Relaxed crystal structures

K2PbTe2 (Cmc21), relaxed in r2SCAN+rVV10:
{"group": "Cmc2_1", "cell": {"a": 5.463, "b": 19.347, "c": 7.203}, "sites": [["K", "4a", 0, 0.0143, 0], ["K", "4a", 0, 0.2006, 0.2519], ["Pb", "4a", 0, 0.4046, 0.1937], ["Te", "4a", 0, 0.1716, 0.7442], ["Te", "4a", 0, 0.4276, 0.7724]]}

K2PbTe2 (C2/c), relaxed in r2SCAN+rVV10:
{"group": "C2/c", "cell": {"a": 10.763, "b": 13.815, "c": 7.359, "beta": 129.36}, "sites": [["K", "8f", 0.1541, 0.1385, 0.1566], ["Pb", "4e", 0, 0.5101, 0.25], ["Te", "8f", 0.2358, 0.3838, 0.2504]]}

Tb2PbTe (I41/amd), relaxed in r2SCAN+rVV10:
{"group": "I4_1/amd", "origin": 2, "cell": {"a": 6.203, "c": 12.455}, "sites": [["Tb", "8e", 0, 0.25, 0.1215], ["Pb", "4a", 0, 0.75, 0.125], ["Te", "4b", 0, 0.25, 0.375]]}

PbTb4Te3 (Pm-3m), relaxed in r2SCAN+rVV10:
{"group": "Pm-3m", "cell": {"a": 6.17}, "sites": [["Pb", "1a", 0, 0, 0], ["Te", "3c", 0, 0.5, 0.5], ["Tb", "1b", 0.5, 0.5, 0.5], ["Tb", "3d", 0.5, 0, 0]]}

Tb2PbTe (I41/amd), relaxed in r2SCANh:
{"group": "I4_1/amd", "origin": 2, "cell": {"a": 6.231, "c": 12.533}, "sites": [["Tb", "8e", 0, 0.25, 0.1202], ["Pb", "4a", 0, 0.75, 0.125], ["Te", "4b", 0, 0.25, 0.375]]}

K2Pb2Te3 (Pnma), relaxed in r2SCAN+rVV10:
{"group": "Pnma", "cell": {"a": 15.074, "b": 4.801, "c": 14.543}, "sites": [["K", "4c", 0.0431, 0.25, 0.1167], ["K", "4c", 0.0591, 0.25, 0.6319], ["Pb", "4c", 0.2682, 0.25, 0.2655], ["Pb", "4c", 0.286, 0.25, 0.9879], ["Te", "4c", 0.1017, 0.25, 0.377], ["Te", "4c", 0.1233, 0.25, 0.874], ["Te", "4c", 0.2899, 0.25, 0.6211]]}
